Relaxed structures: I41/amd Sn(110) on P63/mmc Ti3SiC2(0001)

5 cells of Sn(110) on 8 of Ti3SiC2(0001), with [1-13] along [11-20]; the film is strained by +3.2% and −4.0% in the plane and +0.7% along its normal. The learned potential PET-MAD placed the film on the substrate, for up to three pairs of terminations. DFT then relaxed up to 6 Å on each side of the interface, with the rest of the substrate held and the rest of the film rigid, and the same atoms of each slab alone.

The interface (C32Si16Sn30Ti48), relaxed in r2SCAN+rVV10:
126
Lattice="6.1323 0 0 0 10.6214 0 0 0 43.2" pbc="T T F"
Si 0.004 0.008 7.388
Si 3.071 0.008 7.388
Si 1.538 2.663 7.388
Si 4.604 2.663 7.388
Si 0.004 5.319 7.388
Si 3.071 5.319 7.388
Si 1.538 7.974 7.388
Si 4.604 7.974 7.388
Ti 0 1.771 9.529
Ti 3.066 1.771 9.529
Ti 1.533 4.427 9.529
Ti 4.6 4.427 9.529
Ti 0 7.082 9.529
Ti 3.066 7.082 9.529
Ti 1.533 9.737 9.529
Ti 4.6 9.737 9.529
C 1.533 0.885 10.647
C 4.599 0.885 10.647
C 0 3.54 10.647
C 3.066 3.54 10.647
C 1.533 6.195 10.647
C 4.599 6.195 10.647
C 0 8.851 10.647
C 3.066 8.851 10.647
Ti 0 0.001 11.922
Ti 3.066 0.001 11.922
Ti 1.533 2.656 11.922
Ti 4.599 2.656 11.922
Ti 0 5.311 11.922
Ti 3.066 5.311 11.922
Ti 1.533 7.967 11.922
Ti 4.599 7.967 11.922
C 0 1.77 13.209
C 3.066 1.77 13.209
C 1.533 4.426 13.209
C 4.599 4.426 13.209
C 0 7.081 13.209
C 3.066 7.081 13.209
C 1.533 9.736 13.209
C 4.599 9.736 13.209
Ti 1.533 0.885 14.318
Ti 4.599 0.885 14.318
Ti 0 3.541 14.318
Ti 3.066 3.541 14.318
Ti 1.533 6.196 14.318
Ti 4.599 6.196 14.318
Ti 0 8.851 14.318
Ti 3.066 8.851 14.318
Si 0 0 16.342
Si 3.066 0 16.342
Si 1.533 2.655 16.342
Si 4.599 2.655 16.342
Si 0 5.311 16.342
Si 3.066 5.311 16.342
Si 1.533 7.966 16.342
Si 4.599 7.966 16.342
Ti 1.533 0.885 18.366
Ti 4.599 0.885 18.366
Ti 0 3.541 18.366
Ti 3.066 3.541 18.366
Ti 1.533 6.196 18.366
Ti 4.599 6.196 18.366
Ti 0 8.851 18.366
Ti 3.066 8.851 18.366
C 0.001 1.774 19.465
C 3.067 1.773 19.467
C 1.534 4.426 19.473
C 4.599 4.426 19.472
C 3.067 7.076 19.463
C 6.131 7.076 19.462
C 1.535 9.736 19.456
C 4.598 9.735 19.457
Ti 1.541 2.664 20.741
Ti 4.599 2.663 20.741
Ti 0.001 5.303 20.742
Ti 1.535 7.959 20.724
Ti 4.594 7.961 20.73
Ti 3.069 10.62 20.727
Ti 6.13 10.62 20.72
Ti 3.068 5.304 20.752
C 1.542 0.878 22.032
C 4.604 0.874 22.013
C 1.548 6.205 22.047
C 6.122 8.845 21.977
C 3.068 8.853 22.025
C 0.004 3.549 22.059
C 3.074 3.537 22.077
C 4.583 6.188 22.063
Ti 3.083 1.74 23.097
Ti 0.007 1.768 23.061
Ti 1.538 4.442 23.137
Ti 0.001 7.082 23.054
Ti 3.058 7.104 23.123
Ti 1.51 9.715 23.055
Ti 4.613 9.735 23.08
Ti 4.607 4.429 23.15
Sn 1.53 2.591 25.361
Sn 0.002 8.633 25.352
Sn 4.751 1.649 25.528
Sn 0.065 5.584 25.544
Sn 2.926 9.743 25.479
Sn 3.041 5.388 25.564
Sn 3.346 7.651 27.544
Sn 4.784 3.905 27.59
Sn 2.117 1.176 27.728
Sn 5.849 10.089 27.761
Sn 1.364 8.437 29.606
Sn 0.144 2.28 29.743
Sn 2.543 4.281 29.723
Sn 5.122 6.486 29.679
Sn 3.835 0.056 29.798
Sn 1.001 0.151 31.77
Sn 3.454 2.276 31.77
Sn 5.907 4.4 31.77
Sn 2.227 6.524 31.77
Sn 4.68 8.649 31.77
Sn 5.285 1.201 33.949
Sn 1.606 3.325 33.949
Sn 4.059 5.449 33.949
Sn 0.379 7.573 33.949
Sn 2.832 9.698 33.949
Sn 2.234 1.205 35.929
Sn 4.687 3.329 35.929
Sn 1.008 5.453 35.929
Sn 3.46 7.578 35.929
Sn 5.913 9.702 35.929

The strained slab of I41/amd Sn(110) alone (Sn30), relaxed in r2SCAN+rVV10:
30
Lattice="6.1323 0 0 0 10.6214 0 0 0 24" pbc="T T F"
Sn 4.672 1.094 6.777
Sn 0.99 3.219 6.777
Sn 3.445 5.342 6.778
Sn 5.897 7.467 6.777
Sn 2.216 9.592 6.779
Sn 2.201 1.317 8.73
Sn 4.654 3.44 8.731
Sn 0.973 5.564 8.73
Sn 3.428 7.688 8.73
Sn 5.878 9.812 8.731
Sn 3.777 0.005 10.96
Sn 0.099 2.129 10.96
Sn 2.55 4.253 10.96
Sn 5.005 6.378 10.96
Sn 1.325 8.502 10.959
Sn 1.167 0.17 12.994
Sn 3.619 2.294 12.994
Sn 6.072 4.419 12.994
Sn 2.393 6.543 12.994
Sn 4.846 8.667 12.994
Sn 5.451 1.219 15.173
Sn 1.772 3.344 15.173
Sn 4.224 5.468 15.173
Sn 0.545 7.592 15.173
Sn 2.998 9.716 15.173
Sn 2.4 1.224 17.153
Sn 4.853 3.348 17.153
Sn 1.173 5.472 17.153
Sn 3.626 7.596 17.153
Sn 6.079 9.721 17.153
